Relaxed structures: Cu2TeI6

In Cu2TeI6, every Cu atom was replaced by Li or Ag. Each began in the structure of Cu2TeI6, and the atoms and the lattice relaxed within its symmetry.

Cu2TeI6 (R-3), relaxed in HSE06+D3 (VASP):
{"group": "R-3", "cell": {"a": 7.313, "c": 21.446}, "sites": [["Cu", "6c", 0, 0, 0.2634], ["I", "18f", 0.0027, 0.6566, 0.7481], ["Te", "3a", 0, 0, 0]]}

Cu2TeI6 (R-3), relaxed in r2SCAN+rVV10+SOC (our DFT code):
{"group": "R-3", "cell": {"a": 7.278, "c": 20.599}, "sites": [["Cu", "6c", 0, 0, 0.2589], ["I", "18f", 0.0045, 0.3241, 0.5821], ["Te", "3a", 0, 0, 0]]}

Cu2TeI6 (R-3), relaxed in optB88-vdW (CP2K):
{"group": "R-3", "cell": {"a": 7.448, "c": 20.959}, "sites": [["Cu", "6c", 0, 0, 0.2586], ["I", "18f", 0.0036, 0.3205, 0.5814], ["Te", "3a", 0, 0, 0]]}

Ag2TeI6 (R-3), relaxed in r2SCAN+rVV10+SOC (our DFT code):
{"group": "R-3", "cell": {"a": 7.386, "c": 20.255}, "sites": [["Ag", "6c", 0, 0, 0.3274], ["I", "18f", 0.0015, 0.3432, 0.7525], ["Te", "3a", 0, 0, 0]]}
